Relaxed structures: amorphous SiO2/HfO2 with an oxide layer of 50% Dy and 50% Te

Each slab has the added oxide between SiO2 below and HfO2 above. Learned potentials melted, quenched and relaxed it. DFT then relaxed only its middle, for up to 12 steps.

A slab (Dy4Hf24O110Si24Te4), relaxed in r2SCAN:
166
Lattice="10.5 0 0 0 10.5 0 0 0 30" pbc="T T F"
O 1.223 1.496 5.512
O 0.797 4.043 5.505
O 8.543 4.627 5.481
O 10.306 6.548 5.503
O 5.775 4.204 5.742
O 3.434 2.932 5.796
O 0.224 9.252 5.841
Si 10.056 5 5.985
Si 1.808 2.898 6.121
Si 1.114 0.074 6.293
Si 7.151 4.893 6.305
O 6.842 6.506 6.337
O 2.092 7.518 6.333
O 2.669 10.062 6.347
Si 0.482 7.724 6.385
O 4.549 8.046 6.643
Si 4.738 3.371 6.699
Si 3.081 8.616 6.981
Si 5.918 7.465 7.274
O 5.706 2.26 7.469
O 10.038 4.964 7.616
O 0.391 0.531 7.661
O 8.363 1.619 7.846
O 1.788 3.089 7.758
O 7.397 4.171 7.752
O 6.677 8.809 7.756
O 4.088 4.281 7.895
O 0.072 7.45 7.96
Si 7.131 2.637 8.236
Si 9.507 0.617 8.469
O 2.691 8.867 8.546
Si 2.647 4.184 8.631
O 1.87 5.605 8.62
Si 0.286 5.98 8.641
O 5.611 6.534 8.566
O 8.942 9.605 8.574
O 4.594 0.298 9.147
Si 7.537 9.067 9.101
O 6.638 2.327 9.739
Si 3.658 9.579 9.71
O 9.954 0.965 10.026
Si 5.721 7.189 10.041
O 6.989 10.306 9.981
Si 5.822 0.921 10.088
O 2.771 3.675 10.139
O 10.15 5.76 10.106
O 7.271 7.77 10.071
O 4.648 8.397 10.261
O 2.786 10.204 10.931
O 5.403 6.009 11.054
O 9.913 9.075 11.401
Si 10.063 0.238 11.466
O 5.221 1.128 11.522
Si 10.065 5.198 11.622
Si 2.412 3.774 11.7
O 0.841 4.2 11.91
O 8.629 4.491 11.928
O 0.897 0.557 12.328
Si 2.531 0.62 12.272
O 2.793 2.292 12.291
O 8.832 0.671 12.403
O 3.394 4.835 12.434
Si 4.849 5.612 12.525
O 10.258 6.503 12.598
O 5.881 4.349 12.871
Si 7.533 4.242 13.149
Te 9.709 8.233 13.134
O 7.91 8.089 13.291
Dy 5.12 1.941 13.421
O 7.423 2.618 13.401
O 4.847 6.86 13.485
O 3.421 0.179 13.551
Si 8.007 1.108 13.701
O 6.633 0.298 13.926
O 7.902 5.112 14.386
Dy 5.946 8.516 14.387
O 8.96 1.188 14.999
O 1.598 1.567 15.423
O 4.399 2.175 15.519
Dy 3.281 0.127 15.987
Te 0.991 3.158 16.022
O 6.32 7.357 16.131
O 5.198 9.609 16.145
Te 0.56 7.457 16.349
Dy 7.675 5.706 16.443
O 9.824 6 16.531
O 2.789 4.03 16.579
O 9.692 8.721 16.568
O 2.026 9.028 16.639
Te 7.998 1.662 16.729
Si 4.308 3.286 16.663
O 8.929 3.346 16.748
O 5.675 4.144 16.819
O 9.284 0.74 17.665
O 0.873 2.673 17.844
Hf 5.872 8.519 17.771
O 4.149 2.644 18.196
O 0.975 7.39 18.211
O 7.755 7.598 18.185
O 3.635 0.062 18.293
O 4.045 7.826 18.356
Hf 9.1 9.226 18.502
O 7.153 10.074 18.486
O 7.589 5.016 18.626
O 7.452 2.457 18.654
O 0.588 4.935 18.736
Hf 2.353 8.999 18.728
Hf 9.374 3.849 18.84
O 4.071 5.077 18.816
Hf 2.361 3.93 18.938
O 0.533 9.95 18.858
Hf 5.834 3.883 19.013
Hf 3.987 1.091 20.013
Hf 7.653 6.585 20.033
O 5.921 7.633 19.952
O 9.428 7.721 20.04
Hf 7.278 0.946 20.081
Hf 0.533 1.002 20.113
O 2.24 2.305 20.075
O 9.681 2.458 20.108
Hf 0.583 6.478 20.106
Hf 4.15 6.63 20.095
O 5.616 2.373 20.308
O 2.315 7.625 20.304
O 9.281 5.162 20.527
O 9.094 10.424 20.461
O 2.251 5.092 20.596
O 5.876 5.169 20.58
O 2.364 10.319 20.563
O 5.635 10.382 20.569
O 0.504 1.028 22.205
O 4.011 1.024 22.2
O 7.516 1.025 22.2
O 0.514 6.28 22.214
O 4.02 6.279 22.206
O 7.515 6.277 22.209
O 7.514 3.75 22.4
O 0.511 3.754 22.403
O 4.014 3.751 22.391
O 0.509 8.999 22.406
O 4.01 8.999 22.399
O 7.514 8.997 22.401
Hf 2.265 4.87 22.69
Hf 5.764 4.868 22.688
Hf 9.262 4.869 22.696
Hf 2.26 10.116 22.689
Hf 5.763 10.113 22.683
Hf 9.26 10.117 22.689
Hf 0.51 2.281 23.79
Hf 4.012 2.281 23.782
Hf 7.511 2.277 23.786
Hf 0.511 7.533 23.799
Hf 4.013 7.53 23.793
Hf 7.512 7.529 23.796
O 2.26 0.989 24.157
O 5.763 0.985 24.152
O 9.258 0.986 24.163
O 2.265 3.43 24.212
O 5.759 3.427 24.212
O 9.26 3.428 24.22
O 2.27 6.238 24.164
O 5.763 6.235 24.165
O 9.261 6.237 24.171
O 2.261 8.681 24.22
O 5.762 8.679 24.216
O 9.26 8.68 24.224

A slab (Dy4Hf24O110Si24Te4), relaxed in r2SCAN:
166
Lattice="10.5 0 0 0 10.5 0 0 0 29" pbc="T T F"
O 4.267 8.167 5
O 4.216 2.88 5.128
O 5.078 5.465 5.054
O 3.462 0.288 5.243
O 9.48 2.924 5.44
O 1.594 2.156 5.522
O 6.843 3.628 5.492
O 1.657 8.867 5.639
Si 5.203 6.975 5.679
Si 3.172 1.799 5.799
Si 5.261 3.991 5.753
O 6.788 7.422 5.782
Si 3.259 9.254 5.75
O 10.28 0.239 5.875
O 8.656 5.58 5.963
O 9.494 8.159 6.011
Si 0.085 1.847 6.071
Si 8.335 3.964 6.067
Si 8.275 7.118 6.443
Si 0.212 9.227 6.362
O 4.516 6.729 7.119
O 3.715 9.208 7.321
O 3.427 1.845 7.41
O 4.916 3.97 7.366
O 8.313 3.641 7.648
O 0.013 2.103 7.673
O 0.502 9.185 7.981
O 8.092 7.309 8.063
Si 3.869 7.798 8.118
Si 4.4 2.756 8.339
Si 9.313 2.744 8.541
O 2.362 7.375 8.546
O 5.733 1.923 8.734
Si 1.092 8.243 9.137
O 10.34 7.303 9.448
O 8.223 2.029 9.5
O 10.32 3.497 9.547
Si 8.772 6.983 9.517
O 4.672 7.954 9.52
O 3.717 3.387 9.639
Si 6.701 1.961 10.077
O 8.904 5.493 10.162
O 5.174 5.546 10.418
O 7.865 7.845 10.52
O 1.345 9.126 10.479
Si 10.243 4.66 10.616
O 1.237 5.344 10.653
Si 4.614 4.076 10.81
Si 4.675 7.031 10.852
O 5.938 3.136 11
O 6.907 0.735 11.113
O 9.472 10.206 11.16
O 3.204 6.869 11.551
Si 0.313 9.475 11.739
Si 2.312 5.536 11.848
O 5.673 7.677 11.943
O 3.471 4.34 11.968
Si 7.301 7.916 12.026
Si 8.175 0.22 12.056
O 10.059 4.053 12.1
O 1.103 0.129 12.66
O 0.07 8.221 12.69
O 7.563 9.34 12.69
O 7.924 6.755 12.939
Te 3.186 10.417 12.867
O 8.698 1.24 13.165
O 1.42 5.568 13.222
Si 0.12 4.533 13.541
O 5.024 10.111 13.726
O 2.8 8.832 13.841
O 3 1.279 14.141
O 9.297 5.041 14.313
Dy 10.477 1.24 14.428
O 0.783 3.383 14.423
Si 8.204 6.228 14.439
Dy 0.722 8.141 14.78
Te 4.945 8.571 14.809
Te 5.411 4.415 15.046
O 6.736 5.921 15.068
O 9.559 9.866 15.189
O 9.014 7.23 15.426
O 6.648 8.919 15.541
O 6.975 3.525 15.592
O 1.414 10.324 15.705
O 1.093 6.241 15.936
O 4.337 2.962 16.094
Dy 2.14 4.327 16.084
Hf 3.18 1.075 16.192
Te 7.3 1.638 16.207
O 9.138 2.122 16.219
O 4.36 5.607 16.181
O 4.165 9.523 16.255
Hf 8.384 8.979 16.449
O 1.728 2.221 16.695
Si 0.845 10.058 17.223
O 0.237 8.568 17.262
Dy 10.026 6.205 17.52
O 7.815 0.11 17.584
O 0.714 4.286 17.802
O 4.5 0.976 17.873
O 6.823 2.328 17.908
O 8.359 7.686 18.015
O 2.324 10.339 17.96
O 0.034 0.665 18.111
Hf 9.99 2.731 18.11
O 8.733 4.361 18.08
O 3.036 7.753 18.143
O 3.213 4.322 18.172
Hf 4.306 6.131 18.243
Hf 4.358 9.421 18.422
O 5.595 7.636 18.517
Hf 4.722 2.828 18.647
O 5.727 4.742 18.711
O 0.725 6.193 19.497
Hf 7.281 0.814 19.582
Hf 7.441 4.197 19.593
Hf 1.83 4.374 19.636
Hf 7.321 7.999 19.645
O 5.961 9.811 19.591
O 0.764 2.6 19.74
Hf 1.777 7.872 19.748
Hf 1.61 0.696 19.763
O 8.68 2.452 19.906
O 0.708 9.484 20.048
O 3.268 2.52 20.053
O 6.037 2.487 20.108
O 3.307 6.03 20.108
O 8.089 6.074 20.14
O 3.284 9.576 20.137
O 8.427 9.622 20.154
O 2.121 0.803 21.763
O 7.37 0.8 21.764
O 2.121 4.301 21.765
O 7.368 4.302 21.765
O 2.12 7.802 21.762
O 7.371 7.798 21.763
O 4.648 0.802 21.964
O 9.9 0.799 21.963
O 4.648 4.305 21.963
O 9.898 4.296 21.964
O 4.649 7.803 21.961
O 9.899 7.8 21.961
Hf 8.787 2.548 22.249
Hf 3.538 2.553 22.248
Hf 8.788 6.049 22.248
Hf 3.537 6.054 22.248
Hf 3.538 9.551 22.248
Hf 8.789 9.55 22.248
Hf 0.873 7.798 23.349
Hf 6.126 7.8 23.35
Hf 0.876 0.798 23.351
Hf 6.123 0.8 23.351
Hf 0.874 4.297 23.351
Hf 6.123 4.302 23.352
O 2.172 2.549 23.721
O 7.418 2.55 23.72
O 2.172 6.052 23.722
O 7.422 6.053 23.723
O 2.172 9.55 23.721
O 7.421 9.553 23.72
O 10.23 2.547 23.776
O 4.978 2.554 23.776
O 10.231 6.048 23.773
O 4.981 6.054 23.775
O 10.23 9.548 23.775
O 4.98 9.551 23.775

A slab (Dy4Hf24O110Si24Te4), relaxed in r2SCAN:
166
Lattice="10.5 0 0 0 10.5 0 0 0 30" pbc="T T F"
O 6.141 0.869 5.402
O 4.824 8.987 5.523
O 6.362 3.542 5.629
O 5.346 5.989 5.581
O 8.602 1.873 5.689
O 3.577 0.885 6.023
Si 7.016 2.098 6.029
Si 4.957 0.007 6.13
O 0.947 1.643 6.163
O 10.083 3.88 6.152
O 9.335 6.486 6.213
Si 5.143 7.518 6.19
O 1.465 5.712 6.257
Si 9.977 2.309 6.498
Si 5.979 4.816 6.559
Si 10.425 5.354 6.709
O 6.708 7.78 6.671
Si 2.174 0.802 6.843
O 1.809 9.721 6.815
Si 7.979 6.825 7.089
O 3.753 7.246 7.054
O 7.331 5.355 7.278
Si 2.366 6.455 7.408
O 6.782 2.084 7.642
O 5.356 10.391 7.728
O 5.014 4.557 7.839
O 9.706 1.882 8.045
O 1.222 7.476 7.953
Si 1.21 9.049 8.163
O 10.347 5.186 8.324
O 2.41 1.189 8.439
O 8.545 7.534 8.409
O 10.334 9.829 8.438
Si 6.513 0.741 8.499
O 2.702 5.34 8.535
O 7.905 10.429 8.518
Si 9.359 0.531 8.879
Si 4.13 4.897 9.156
O 2.083 9.376 9.506
Si 2.424 0.418 9.865
Si 10.454 5.161 9.943
O 6.065 0.894 10.034
O 4.483 6.262 9.988
Si 8.37 7.165 9.97
O 4.069 3.718 10.25
O 5.155 8.84 10.17
O 0.252 3.62 10.287
O 9.329 0.951 10.404
O 8.997 5.734 10.354
O 6.866 6.924 10.423
O 1.396 1.258 10.745
Si 5.375 7.338 10.729
O 3.704 0.365 10.826
O 8.946 8.44 10.783
Si 5.201 10.313 10.854
O 0.901 6.064 10.952
Si 0.96 2.674 11.372
Si 3.846 3.628 11.904
Si 9.149 1.165 11.991
O 2.201 3.419 12.072
O 7.743 1.737 12.341
O 5.258 7.511 12.394
Si 9.177 8.704 12.366
O 5.794 10.071 12.368
O 10.34 2.22 12.471
O 4.529 2.316 12.547
Si 0.614 6.321 12.566
O 4.375 4.891 12.703
O 9.552 10.229 12.664
O 10.334 7.722 12.842
O 10.006 5.16 13.027
O 7.754 8.39 13.15
Si 6.158 8.675 13.145
O 1.9 6.288 13.474
Te 2.87 0.993 13.836
Dy 6.301 2.021 13.843
Dy 3.818 6.251 14.256
O 8.02 3.717 14.497
Te 9.903 3.995 14.517
O 2.469 9.77 14.599
O 4.579 0.667 14.65
O 5.757 8.606 14.716
O 7.562 0.523 14.941
O 2.385 2.234 15.141
O 9.864 5.208 15.921
Hf 7.316 9.506 15.938
O 3.78 4.998 16
Hf 3.957 9.528 15.971
O 5.918 2.662 16.066
O 3.503 7.6 16.226
O 9.229 8.644 16.337
Te 7.625 3.007 16.683
Dy 3.322 3.026 16.971
O 5.76 9.974 17.1
O 3.008 0.131 17.225
O 7.269 4.722 17.3
Hf 3.26 6.09 17.635
Te 9.936 9.844 17.592
O 1.817 4.629 17.684
O 8.161 10.474 17.729
Dy 10.338 5.616 17.997
O 1.506 7.083 18.414
O 7.463 2.259 18.524
O 1.73 2.142 18.591
O 4.555 4.577 18.571
O 4.992 7.091 18.592
O 4.64 1.901 18.757
O 8.211 6.565 18.773
Hf 6.388 5.572 18.909
Hf 6.279 0.473 18.97
O 9.81 8.825 19.147
Hf 2.887 0.549 19.15
O 9.895 4.055 19.557
O 4.548 9.973 19.676
O 6.907 9.244 19.89
O 1.603 9.789 19.861
Hf 1.176 3.101 20.222
Hf 1.312 7.931 20.223
Hf 8.324 7.855 20.245
Hf 8.302 2.873 20.319
Hf 4.503 3.286 20.288
O 6.553 4.149 20.302
Hf 4.963 8.16 20.296
O 2.788 4.249 20.487
O 3.149 7.257 20.722
O 6.703 1.478 20.755
O 3.042 1.738 20.837
O 9.998 1.797 20.779
O 6.527 6.83 20.761
O 10.115 6.92 20.797
O 1.312 2.862 22.424
O 4.806 2.864 22.422
O 8.314 2.861 22.42
O 1.311 8.111 22.419
O 4.806 8.114 22.418
O 8.314 8.112 22.416
O 1.315 0.335 22.613
O 4.814 0.339 22.612
O 8.315 0.337 22.614
O 1.317 5.584 22.614
O 4.813 5.588 22.613
O 8.316 5.585 22.608
Hf 3.064 1.456 22.906
Hf 6.565 1.454 22.904
Hf 10.066 1.453 22.906
Hf 3.064 6.705 22.905
Hf 6.566 6.703 22.9
Hf 10.066 6.702 22.901
Hf 1.315 4.118 24.007
Hf 4.814 4.121 24.005
Hf 8.316 4.12 24.001
Hf 1.314 9.367 24.003
Hf 4.813 9.37 24.003
Hf 8.315 9.366 24.001
O 3.065 0.02 24.432
O 6.564 0.018 24.431
O 10.065 0.016 24.433
O 3.063 2.828 24.378
O 6.563 2.829 24.372
O 10.065 2.826 24.376
O 3.067 5.271 24.434
O 6.567 5.269 24.428
O 10.063 5.269 24.43
O 3.062 8.078 24.374
O 6.564 8.077 24.368
O 10.064 8.075 24.371

A slab (Dy4Hf24O110Si24Te4), relaxed in r2SCAN:
166
Lattice="10.5 0 0 0 10.5 0 0 0 30" pbc="T T F"
O 1.266 4.502 5.448
O 9.204 5.132 5.625
O 0.423 7.21 5.557
O 2.024 1.841 5.774
O 6.231 4.824 5.813
O 1.295 9.807 5.841
O 7.524 7.031 5.882
Si 0.225 5.643 6.013
O 9.134 9.117 5.996
O 6.347 9.361 5.963
O 3.734 3.728 6.157
Si 7.704 5.474 6.22
Si 2.143 3.384 6.277
Si 0.193 8.676 6.282
Si 7.675 8.526 6.443
O 3.873 10.435 6.365
Si 2.305 0.413 6.507
Si 4.957 4.532 6.842
Si 5.14 9.681 7.038
O 4.251 5.845 7.48
O 0.579 5.734 7.607
O 1.551 3.405 7.819
O 7.866 5.01 7.768
O 4.654 8.32 7.778
O 0.396 8.59 7.873
O 2.048 0.667 8.091
O 5.615 3.677 8.058
O 7.579 8.41 8.069
O 5.914 10.472 8.24
O 7.849 2.363 8.508
Si 7.139 3.821 8.588
Si 4.088 7.032 8.567
Si 1.022 4.642 8.731
O 2.556 7.418 8.918
O 10.256 1.237 9.085
Si 7.001 9.549 9.063
Si 1.189 8.236 9.221
Si 1.206 0.664 9.468
O 10.155 4.65 9.637
O 8.098 0.055 9.665
Si 8.753 1.55 9.659
O 2.222 4.843 9.799
O 4.864 6.571 9.88
O 1.311 9.625 10.021
O 0.348 7.181 10.1
O 6.957 4.229 10.176
O 6.454 8.779 10.386
O 1.85 1.592 10.639
Si 10.217 5.862 10.742
O 8.843 2.268 11.077
Si 2.168 4.779 11.425
O 8.87 6.349 11.418
Si 4.579 6.471 11.442
Si 6.476 4.045 11.701
O 2.995 6.186 11.808
O 0.645 5.122 11.892
O 5.336 5.187 12.008
Si 6.237 8.752 11.982
O 6.013 2.554 12.141
O 2.918 3.554 12.054
O 4.814 7.912 12.15
Te 2.377 1.655 12.499
O 6.171 10.253 12.565
O 7.614 4.68 12.769
Si 8.128 6.315 12.846
O 7.194 7.658 12.764
O 0.837 7.794 12.835
O 1.494 10.309 12.855
Si 6.357 1.289 13.211
O 0.862 2.335 13.249
Dy 9.307 2.877 13.164
Si 0.627 9.252 13.631
O 7.82 1.539 13.723
Te 2.439 7.236 13.774
O 8.917 6.367 14.228
O 9.69 9.648 14.213
O 5.231 1.353 14.374
O 1.921 5.634 14.434
O 1.48 8.608 14.978
O 3.319 2.987 15.226
O 9.632 3.716 15.291
Si 4.244 1.739 15.604
O 3.264 0.461 15.919
O 3.95 8.284 15.928
Hf 9.178 5.399 15.978
O 7.988 0.243 16.084
Te 5.354 6.989 16.061
Te 9.287 9.464 16.175
Dy 2.163 4.409 16.268
O 4.012 5.757 16.641
O 0.455 10.333 16.614
O 0.413 6.047 16.672
O 7.281 5.963 16.657
Hf 2.415 9.403 16.663
O 5.038 1.949 17.017
O 5.618 7.515 17.885
Dy 7.237 0.976 18.059
O 2.214 2.563 18.204
O 2.131 7.821 18.208
O 9.157 5.009 18.356
O 9.075 10.091 18.367
O 5.39 10.222 18.426
O 2.156 5.201 18.482
O 9.089 7.482 18.499
O 2.382 10.406 18.498
Dy 0.311 1.143 18.628
Hf 4.023 1.307 18.748
O 5.544 5.179 18.699
Hf 7.388 6.226 18.701
Hf 0.369 6.462 18.694
O 8.856 2.3 18.765
Hf 3.84 6.371 18.768
O 5.976 2.175 19.366
Hf 2.084 3.744 19.963
Hf 9.256 3.769 19.992
Hf 9.049 8.947 20
Hf 2.138 9.069 20.039
Hf 5.475 3.837 20.144
O 7.17 7.756 20.055
O 3.937 7.894 20.074
Hf 5.633 9.148 20.055
O 0.445 2.657 20.247
O 0.442 7.893 20.165
O 3.75 2.662 20.26
O 7.425 4.849 20.412
O 0.346 5.186 20.39
O 0.386 10.36 20.442
O 3.767 5.19 20.494
O 7.376 10.303 20.464
O 3.895 10.439 20.54
O 2.117 3.975 22.152
O 5.62 3.967 22.155
O 9.116 3.971 22.153
O 2.112 9.222 22.152
O 5.618 9.218 22.157
O 9.108 9.221 22.156
O 2.115 6.498 22.338
O 5.614 6.492 22.346
O 9.112 6.495 22.342
O 2.117 1.246 22.354
O 5.617 1.242 22.361
O 9.115 1.246 22.356
Hf 0.364 0.132 22.642
Hf 3.865 0.132 22.648
Hf 7.366 0.129 22.649
Hf 0.363 5.381 22.63
Hf 3.862 5.379 22.636
Hf 7.364 5.376 22.636
Hf 2.117 2.717 23.738
Hf 5.619 2.714 23.743
Hf 9.118 2.717 23.74
Hf 2.113 7.962 23.732
Hf 5.615 7.959 23.736
Hf 9.113 7.96 23.735
O 0.366 4.006 24.104
O 3.864 4.005 24.108
O 7.369 4.004 24.111
O 3.859 9.25 24.11
O 7.362 9.248 24.116
O 0.36 9.251 24.107
O 0.368 1.565 24.169
O 3.866 1.565 24.175
O 7.368 1.563 24.177
O 0.365 6.81 24.158
O 3.861 6.81 24.162
O 7.364 6.808 24.163

A slab (Dy4Hf24O110Si24Te4), relaxed in r2SCAN:
166
Lattice="10.5 0 0 0 10.5 0 0 0 30" pbc="T T F"
O 4.432 2.27 5.416
O 1.666 3.479 5.533
O 6.175 0.134 5.702
O 7.003 2.709 5.834
O 9.395 3.806 5.761
Si 5.783 1.675 6.144
Si 3.135 2.977 6.149
O 8.606 9.774 6.085
O 7.207 5.324 6.377
O 6.801 7.912 6.358
O 0.163 8.031 6.408
Si 0.353 3.848 6.485
Si 7.929 3.869 6.487
Si 7.053 9.508 6.528
O 0.58 0.2 6.642
O 3.737 4.37 6.715
Si 10.016 9.482 6.825
O 2.503 6.864 6.861
O 0.433 5.36 7.101
O 2.725 1.775 7.155
Si 6.63 6.561 7.263
Si 0.928 6.899 7.314
Si 3.577 5.791 7.46
Si 1.262 1.297 7.645
O 0.365 2.667 7.632
O 5.041 6.431 7.552
O 5.627 1.62 7.778
O 8.175 3.65 8.074
O 6.676 9.743 8.101
O 9.646 9.429 8.393
O 7.392 6.573 8.708
Si 6.426 0.661 8.836
O 2.892 5.455 8.892
O 0.65 7.372 8.87
O 1.536 0.612 9.073
O 7.923 1.244 9.098
Si 8.114 2.813 9.432
Si 10.22 8.499 9.583
O 5.485 0.483 10.117
Si 7.974 6.699 10.229
O 6.807 3.316 10.301
O 9.391 3.002 10.419
O 8.91 8.003 10.358
Si 3.126 5.32 10.466
Si 1.6 0.049 10.57
O 9.016 5.508 10.596
O 0.654 9.254 10.653
O 3.286 3.721 10.832
O 5.034 8.48 10.818
O 4.453 6.005 11.023
O 3.107 10.23 10.986
Si 4.693 10.009 11.138
O 1.86 5.914 11.322
O 6.865 6.73 11.382
Si 9.312 4.219 11.502
O 0.962 1.157 11.595
Si 5.337 7.168 11.739
Si 6.773 3.09 11.916
O 7.146 1.54 12.203
Si 3.739 3.403 12.361
O 0.174 4.257 12.381
O 5.34 3.538 12.533
O 8.037 3.958 12.514
O 5.188 10.346 12.632
Si 1.443 5.237 12.733
O 3.279 1.927 12.872
Si 6.492 0.52 13.302
O 2.788 4.413 13.252
O 5.054 7.38 13.291
Te 1.451 1.556 13.377
O 7.553 9.898 13.813
O 0.993 6.178 13.951
O 1.736 10.41 14.072
O 6.111 1.476 14.536
Te 8.448 2.135 15.331
O 7.848 7.055 15.427
Dy 4.765 7.659 15.409
Si 1.385 5.93 15.536
Hf 8.107 9.041 15.546
O 4.063 9.931 15.635
O 5.471 5.516 15.745
O 2.949 6.41 15.693
O 1.514 4.334 15.894
O 10.089 2.525 16.127
Te 2.535 0.215 16.434
O 7.92 0.658 16.354
O 7.309 3.26 16.402
O 9.843 9.208 16.358
Dy 5.583 0.866 16.522
O 3.936 2.597 16.48
Hf 3.814 4.59 16.496
Hf 7.363 5.495 16.501
O 0.333 6.593 16.527
O 6.524 9.025 16.794
O 2.011 9.076 17.169
Hf 0.5 3.556 17.72
Hf 0.18 8.187 17.807
O 8.849 4.657 17.869
O 4.521 7.493 17.857
O 3.648 0.474 18.035
O 5.078 4.252 18.118
O 2.482 4.511 18.141
O 6.707 6.275 18.107
O 1.728 2.133 18.441
O 5.859 1.823 18.54
O 9.276 2.062 18.629
O 8.957 7.488 18.597
Hf 7.611 3.051 18.685
O 1.9 7.085 18.71
Hf 3.746 2.775 18.772
Hf 6.909 8.195 18.766
Te 3.397 8.276 19.087
O 0.141 9.778 19.274
O 7.611 9.98 19.399
O 0.254 4.5 19.533
O 5.274 9.113 19.706
Dy 1.93 0.451 19.934
Hf 9.06 5.848 19.903
Hf 9.254 0.58 20.019
Dy 5.524 5.423 19.98
Hf 1.966 5.471 20.042
Hf 5.822 0.5 20.123
O 7.509 4.39 20.105
O 3.618 4.164 20.319
O 3.967 1.461 20.449
O 3.759 6.919 20.456
O 7.27 7.042 20.514
O 7.432 1.722 20.554
O 0.27 6.752 20.622
O 0.338 1.607 20.673
O 2.091 0.45 22.201
O 9.098 0.449 22.202
O 5.592 0.453 22.201
O 2.09 5.699 22.202
O 5.589 5.702 22.2
O 9.098 5.701 22.202
O 2.09 2.978 22.397
O 5.587 2.981 22.394
O 9.088 2.978 22.399
O 2.087 8.227 22.401
O 5.586 8.229 22.397
O 9.084 8.227 22.4
Hf 0.339 1.865 22.685
Hf 3.838 1.866 22.684
Hf 7.337 1.868 22.686
Hf 0.336 7.115 22.688
Hf 3.836 7.117 22.686
Hf 7.335 7.116 22.688
Hf 2.09 4.451 23.786
Hf 5.588 4.452 23.785
Hf 9.091 4.451 23.786
Hf 2.088 9.702 23.787
Hf 5.587 9.702 23.786
Hf 9.088 9.701 23.787
O 0.339 0.495 24.159
O 3.837 0.497 24.157
O 7.339 0.496 24.156
O 0.339 3.305 24.209
O 3.84 3.305 24.211
O 7.336 3.306 24.21
O 0.34 5.746 24.161
O 3.837 5.747 24.159
O 7.339 5.745 24.157
O 0.335 8.555 24.211
O 3.838 8.557 24.212
O 7.333 8.555 24.214
